Relaxed crystal structures

Rb2HfCl6 (Fm-3m), relaxed in HSEsol:
{"group": "Fm-3m", "cell": {"a": 10.126}, "sites": [["Rb", "8c", 0.25, 0.25, 0.25], ["Hf", "4a", 0, 0, 0], ["Cl", "24e", 0.2406, 0, 0]]}

K2HfCl6 (Fm-3m), relaxed in HSEsol:
{"group": "Fm-3m", "cell": {"a": 9.967}, "sites": [["K", "8c", 0.25, 0.25, 0.25], ["Hf", "4a", 0, 0, 0], ["Cl", "24e", 0.244, 0, 0]]}

K2HfCl6 (I4/m), relaxed in HSEsol:
{"group": "I4/m", "cell": {"a": 6.981, "c": 10.304}, "sites": [["K", "4d", 0, 0.5, 0.25], ["Hf", "2a", 0, 0, 0], ["Cl", "4e", 0, 0, 0.2372], ["Cl", "8h", 0.2939, 0.1877, 0]]}

Fr2HfCl6 (Fm-3m), relaxed in HSEsol:
{"group": "Fm-3m", "cell": {"a": 10.586}, "sites": [["Fr", "8c", 0.25, 0.25, 0.25], ["Hf", "4a", 0, 0, 0], ["Cl", "24e", 0.2306, 0, 0]]}

Cs2HfCl6 (P-3m1), relaxed in HSEsol:
{"group": "P-3m1", "cell": {"a": 7.236, "c": 6.019}, "sites": [["Cs", "2d", "1/3", "2/3", 0.737], ["Hf", "1a", 0, 0, 0], ["Cl", "6i", 0.1605, 0.8395, 0.2295]]}

K2HfCl6 (P-31m), relaxed in HSEsol:
{"group": "P-31m", "cell": {"a": 7.258, "c": 6.084}, "sites": [["K", "2d", "1/3", "2/3", 0.5], ["Hf", "1a", 0, 0, 0], ["Cl", "6k", 0.2772, 0, 0.2279]]}

Fr2HfCl6 (P-3m1), relaxed in HSEsol:
{"group": "P-3m1", "cell": {"a": 7.326, "c": 6.087}, "sites": [["Fr", "2d", "1/3", "2/3", 0.7337], ["Hf", "1a", 0, 0, 0], ["Cl", "6i", 0.1586, 0.8414, 0.2272]]}

Fr2HfCl6 (P-31m), relaxed in HSEsol:
{"group": "P-31m", "cell": {"a": 7.963, "c": 6.302}, "sites": [["Fr", "2d", "1/3", "2/3", 0.5], ["Hf", "1a", 0, 0, 0], ["Cl", "6k", 0.2528, 0, 0.2202]]}

Fr2HfCl6 (I4/mmm), relaxed in HSEsol:
{"group": "I4/mmm", "cell": {"a": 8.312, "c": 12.016}, "sites": [["Fr", "4d", 0, 0.5, 0.25], ["Hf", "2a", 0, 0, 0], ["Cl", "4e", 0, 0, 0.2043], ["Cl", "8i", 0.2928, 0, 0]]}
